Relaxed crystal structures

Nd(NH2SO3)3·2H2O (P-1), relaxed in r2SCAN+D4:
{"group": "P-1", "cell": {"a": 7.807, "b": 9.022, "c": 9.19, "alpha": 118.07, "beta": 94.61, "gamma": 91.96}, "sites": [["Nd", "2i", 0.2223, 0.3766, 0.2146], ["N", "2i", 0.2181, 0.9102, 0.2522], ["N", "2i", 0.2366, 0.3282, 0.694], ["N", "2i", 0.3179, 0.8653, 0.7365], ["H", "2i", 0.1231, 0.972, 0.3228], ["H", "2i", 0.136, 0.2424, 0.6229], ["H", "2i", 0.1969, 0.4466, 0.7517], ["H", "2i", 0.2798, 0.0199, 0.1367], ["H", "2i", 0.302, 0.0199, 0.9649], ["H", "2i", 0.3185, 0.8993, 0.3242], ["H", "2i", 0.3303, 0.3209, 0.8769], ["H", "2i", 0.384, 0.7844, 0.7635], ["H", "2i", 0.3909, 0.9014, 0.6697], ["H", "2i", 0.5075, 0.3429, 0.9873], ["S", "2i", 0.1347, 0.7661, 0.6212], ["S", "2i", 0.14, 0.7227, 0.1048], ["S", "2i", 0.3959, 0.3217, 0.5841], ["O", "2i", 0.0274, 0.2463, 0.9535], ["O", "2i", 0.0349, 0.7401, 0.7365], ["O", "2i", 0.0638, 0.8796, 0.5656], ["O", "2i", 0.1211, 0.6083, 0.1763], ["O", "2i", 0.1707, 0.604, 0.4855], ["O", "2i", 0.2631, 0.6691, 0.9828], ["O", "2i", 0.3085, 0.0908, 0.0854], ["O", "2i", 0.3242, 0.2891, 0.4189], ["O", "2i", 0.3825, 0.3366, 0.9848], ["O", "2i", 0.4964, 0.1862, 0.5751], ["O", "2i", 0.4864, 0.4901, 0.6804]]}

Si4ON4H2 (Cmc21), relaxed in r2SCAN+D4:
{"group": "Cmc2_1", "cell": {"a": 18.969, "b": 5.519, "c": 4.858}, "sites": [["Si", "8b", 0.0829, 0.1497, 0.2815], ["Si", "8b", 0.1513, 0.6494, 0.2814], ["N", "8b", 0.1031, 0.1228, 0.6251], ["N", "8b", 0.1307, 0.6237, 0.626], ["O", "4a", 0, 0.2068, 0.2326], ["H", "8b", 0.2276, 0.693, 0.2431]]}

YNHCl (R-3m), relaxed in r2SCAN+D4:
{"group": "R-3m", "cell": {"a": 4.065, "c": 27.167}, "sites": [["Y", "6c", 0, 0, 0.3814], ["N", "6c", 0, 0, 0.2992], ["H", "6c", 0, 0, 0.2614], ["Cl", "6c", 0, 0, 0.1126]]}

Zn2NCl (P-3m1), relaxed in r2SCAN+D4:
{"group": "P-3m1", "cell": {"a": 3.479, "c": 12.116}, "sites": [["Zn", "2d", "1/3", "2/3", 0.9211], ["Zn", "2d", "1/3", "2/3", 0.259], ["N", "2d", "1/3", "2/3", 0.1057], ["Cl", "2d", "1/3", "2/3", 0.6304]]}

BN (R3m), relaxed in r2SCAN+D4:
{"group": "R3m", "cell": {"a": 2.498, "c": 9.873}, "sites": [["B", "3a", 0, 0, 0], ["N", "3a", 0, 0, 0.3331]]}

B3C26N3 (R3m), relaxed in r2SCAN+D4:
{"group": "R3m", "cell": {"a": 9.859, "c": 10.065}, "sites": [["B", "9b", 0.0836, 0.9164, 0], ["N", "9b", 0.9152, 0.0848, 0.0002], ["C", "9b", 0.17, 0.83, -0.002], ["C", "9b", 0.8335, 0.1665, -0.001], ["C", "9b", 0.5834, 0.4166, -0.002], ["C", "9b", 0.4166, 0.5834, -0.0035], ["C", "18c", 0.0846, 0.4185, -0.0025], ["C", "18c", 0.9169, 0.5838, -0.0018], ["C", "3a", 0, 0, 0.3298], ["C", "3a", 0, 0, 0.665]]}

BN (P-62c), relaxed in r2SCAN+D4:
{"group": "P-62c", "cell": {"a": 6.609, "c": 6.798}, "sites": [["B", "2c", "1/3", "2/3", 0.25], ["B", "6h", 0.1904, 0.2382, 0.25], ["B", "6h", 0.4762, 0.0953, 0.25], ["N", "2d", "2/3", "1/3", 0.25], ["N", "6h", 0.8097, 0.7617, 0.25], ["N", "6h", 0.5238, 0.9047, 0.25]]}

BN (P-62c), relaxed in r2SCAN+rVV10:
{"group": "P-62c", "cell": {"a": 6.614, "c": 6.723}, "sites": [["B", "2c", "1/3", "2/3", 0.25], ["B", "6h", 0.1904, 0.2382, 0.25], ["B", "6h", 0.4762, 0.0953, 0.25], ["N", "2d", "2/3", "1/3", 0.25], ["N", "6h", 0.8097, 0.7617, 0.25], ["N", "6h", 0.5238, 0.9047, 0.25]]}

BN (P-62c), relaxed in r2SCAN+D4:
{"group": "P-62c", "cell": {"a": 9.007, "c": 6.798}, "sites": [["B", "2d", "2/3", "1/3", 0.25], ["B", "6h", 0.1282, 0.1795, 0.25], ["B", "6h", 0.2052, 0.4872, 0.25], ["B", "6h", 0.359, 0.1026, 0.25], ["B", "6h", 0.4359, 0.4102, 0.25], ["N", "2c", "1/3", "2/3", 0.25], ["N", "6h", 0.8719, 0.8204, 0.25], ["N", "6h", 0.7948, 0.5128, 0.25], ["N", "6h", 0.6411, 0.8975, 0.25], ["N", "6h", 0.564, 0.5898, 0.25]]}

BN (P63/mmc), relaxed in r2SCAN+D4:
{"group": "P6_3/mmc", "cell": {"a": 2.499, "c": 6.6}, "sites": [["B", "2c", "1/3", "2/3", 0.25], ["N", "2d", "1/3", "2/3", 0.75]]}

BN (F-43m), relaxed in r2SCAN+D4:
{"group": "F-43m", "cell": {"a": 3.603}, "sites": [["B", "4a", 0, 0, 0], ["N", "4c", 0.25, 0.25, 0.25]]}
